Relaxed structures: P63/mmc Zr2N2S(0001) on I41/amd GdVO4(100)

4 cells of Zr2N2S(0001) on 1 of GdVO4(100), with [1-100] along [001]; the film is strained by +1.0% and −0.9% in the plane and +0.1% along its normal. The learned potential PET-MAD placed the film on the substrate, for up to three pairs of terminations. DFT then relaxed up to 6 Å on each side of the interface, with the rest of the substrate held and the rest of the film rigid, and the same atoms of each slab alone.

The interface (12 Gd, 32 N, 48 O, 16 S, 12 V and 32 Zr atoms), relaxed in r2SCAN+rVV10:
152
Lattice="6.3167 0 0 0 7.1589 0 0 0 60.48" pbc="T T F"
O 5.899 0 7.246
O 5.159 3.576 7.246
O 3.599 1.302 8.378
O 1.143 2.271 8.377
V 0.002 3.577 8.43
O 1.143 4.884 8.372
O 3.602 5.85 8.376
V 4.741 7.156 8.432
Gd 3.21 3.575 8.563
Gd 1.531 7.156 8.562
O 5.246 3.579 9.804
O 5.814 7.153 9.805
O 2.688 3.58 10.729
O 2.052 7.155 10.73
V 3.167 0 12.034
O 4.253 1.313 12.043
O 0.488 2.265 12.044
V 1.573 3.579 12.034
Gd 4.745 3.579 12.021
O 0.484 4.891 12.045
O 4.253 5.845 12.048
Gd 6.313 7.158 12.022
O 2.066 0 13.333
O 2.671 3.579 13.333
O 5.83 0 14.281
O 5.225 3.579 14.281
Gd 1.579 0 15.597
V 4.737 0 15.597
O 3.646 1.316 15.597
O 1.092 2.263 15.597
V 0 3.579 15.597
Gd 3.158 3.579 15.597
O 1.092 4.895 15.597
O 3.646 5.843 15.597
O 5.83 0 16.913
O 5.225 3.579 16.913
O 2.066 0 17.86
O 2.671 3.579 17.86
Gd 0 0 19.176
V 3.158 0 19.176
O 4.25 1.316 19.176
O 0.487 2.263 19.176
V 1.579 3.579 19.176
Gd 4.737 3.579 19.176
O 0.487 4.895 19.176
O 4.25 5.843 19.176
O 2.066 0 20.492
O 2.671 3.579 20.492
O 5.83 0 21.439
O 5.225 3.579 21.439
Gd 1.574 0.001 22.747
Gd 3.171 3.58 22.729
V 4.745 0 22.767
O 3.652 1.312 22.752
O 1.087 2.27 22.753
V 6.314 3.58 22.756
O 1.087 4.891 22.751
O 3.652 5.848 22.753
O 5.818 0.001 24.095
O 5.223 3.581 24.074
O 2.118 0.003 24.981
O 2.711 3.585 24.966
O 0.446 2.261 26.204
V 1.527 3.584 26.192
O 0.444 4.907 26.205
V 3.191 0.005 26.289
Gd 4.738 3.584 26.332
Gd 0.007 0.005 26.443
O 4.281 1.321 26.41
O 4.281 5.848 26.413
O 2.558 3.584 27.532
O 2.052 0.007 27.553
N 6.098 0.006 29.036
N 6.068 3.585 29.048
N 3.122 1.783 29.392
N 3.122 5.388 29.393
Zr 2.037 3.586 29.642
Zr 2.019 0.006 29.685
Zr 5.146 1.793 29.802
Zr 5.146 5.378 29.801
S 0.94 1.801 31.569
S 0.94 5.37 31.569
S 4.129 0.006 31.675
S 4.118 3.586 31.665
Zr 2.007 0.006 33.514
Zr 5.16 1.796 33.516
Zr 2.006 3.586 33.512
Zr 5.16 5.376 33.516
N 6.237 0.006 33.956
N 3.058 1.796 33.96
N 6.235 3.585 33.955
N 3.058 5.375 33.96
N 1.991 0.006 35.694
N 5.15 1.796 35.694
N 1.991 3.586 35.694
N 5.15 5.376 35.694
Zr 6.216 0.006 36.139
Zr 3.058 1.796 36.139
Zr 6.216 3.585 36.139
Zr 3.058 5.375 36.139
S 4.1 0.004 38.035
S 0.942 1.794 38.035
S 4.1 3.584 38.035
S 0.942 5.374 38.035
Zr 6.215 0.004 39.932
Zr 3.057 1.794 39.932
Zr 6.215 3.584 39.932
Zr 3.057 5.374 39.932
N 1.991 0.005 40.376
N 5.149 1.794 40.376
N 1.991 3.584 40.376
N 5.149 5.374 40.376
N 6.226 0.004 42.119
N 3.067 1.794 42.119
N 6.226 3.583 42.119
N 3.067 5.373 42.119
Zr 2.002 0.006 42.563
Zr 5.16 1.795 42.563
Zr 2.002 3.585 42.563
Zr 5.16 5.375 42.563
S 4.118 0.005 44.461
S 0.96 1.795 44.461
S 4.118 3.584 44.461
S 0.96 5.374 44.461
Zr 2.003 0.006 46.358
Zr 5.161 1.796 46.358
Zr 2.003 3.585 46.358
Zr 5.161 5.375 46.358
N 6.227 0.006 46.802
N 3.069 1.796 46.802
N 6.227 3.586 46.802
N 3.069 5.375 46.802
N 1.991 0.006 48.544
N 5.15 1.796 48.544
N 1.991 3.586 48.544
N 5.15 5.376 48.544
Zr 6.214 0.006 48.979
Zr 3.055 1.796 48.979
Zr 6.214 3.585 48.979
Zr 3.055 5.375 48.979
S 4.101 0.004 50.875
S 0.943 1.794 50.875
S 4.101 3.584 50.875
S 0.943 5.374 50.875
Zr 6.217 0.005 52.749
Zr 3.059 1.795 52.749
Zr 6.217 3.584 52.749
Zr 3.059 5.374 52.749
N 1.997 0.007 53.286
N 5.155 1.797 53.286
N 1.997 3.587 53.286
N 5.155 5.376 53.286

The strained slab of P63/mmc Zr2N2S(0001) alone (32 N, 16 S and 32 Zr atoms), relaxed in r2SCAN+rVV10:
80
Lattice="6.3167 0 0 0 7.1589 0 0 0 38.4" pbc="T T F"
N 6.244 0.007 7.172
N 3.086 1.797 7.172
N 6.244 3.587 7.172
N 3.086 5.376 7.172
Zr 2.029 0.007 7.69
Zr 5.187 1.797 7.69
Zr 2.029 3.587 7.69
Zr 5.187 5.376 7.69
S 4.137 0.007 9.568
S 0.978 1.796 9.568
S 4.137 3.586 9.568
S 0.978 5.376 9.568
Zr 2.024 0.006 11.46
Zr 5.182 1.796 11.46
Zr 2.024 3.586 11.46
Zr 5.182 5.375 11.46
N 6.246 0.006 11.904
N 3.087 1.796 11.904
N 6.246 3.586 11.904
N 3.087 5.375 11.904
N 2.011 0.006 13.641
N 5.169 1.796 13.641
N 2.011 3.586 13.641
N 5.169 5.375 13.641
Zr 6.235 0.006 14.085
Zr 3.077 1.795 14.085
Zr 6.235 3.585 14.085
Zr 3.077 5.375 14.085
S 4.12 0.004 15.982
S 0.962 1.794 15.982
S 4.12 3.584 15.982
S 0.962 5.373 15.982
Zr 6.234 0.004 17.879
Zr 3.076 1.794 17.879
Zr 6.234 3.584 17.879
Zr 3.076 5.373 17.879
N 2.01 0.004 18.323
N 5.168 1.794 18.323
N 2.01 3.584 18.323
N 5.168 5.374 18.323
N 6.245 0.004 20.066
N 3.087 1.794 20.066
N 6.245 3.583 20.066
N 3.087 5.373 20.066
Zr 2.022 0.005 20.51
Zr 5.18 1.795 20.51
Zr 2.022 3.585 20.51
Zr 5.18 5.375 20.51
S 4.137 0.005 22.407
S 0.979 1.795 22.407
S 4.137 3.584 22.407
S 0.979 5.374 22.407
Zr 2.022 0.006 24.305
Zr 5.181 1.796 24.305
Zr 2.022 3.585 24.305
Zr 5.181 5.375 24.305
N 6.247 0.006 24.749
N 3.088 1.796 24.749
N 6.247 3.585 24.749
N 3.088 5.375 24.749
N 2.011 0.006 26.491
N 5.169 1.796 26.491
N 2.011 3.586 26.491
N 5.169 5.375 26.491
Zr 6.233 0.006 26.926
Zr 3.075 1.796 26.926
Zr 6.233 3.585 26.926
Zr 3.075 5.375 26.926
S 4.121 0.004 28.821
S 0.962 1.794 28.821
S 4.121 3.584 28.821
S 0.962 5.373 28.821
Zr 6.237 0.005 30.696
Zr 3.078 1.795 30.696
Zr 6.237 3.584 30.696
Zr 3.078 5.374 30.696
N 2.016 0.007 31.233
N 5.175 1.797 31.233
N 2.016 3.587 31.233
N 5.175 5.376 31.233
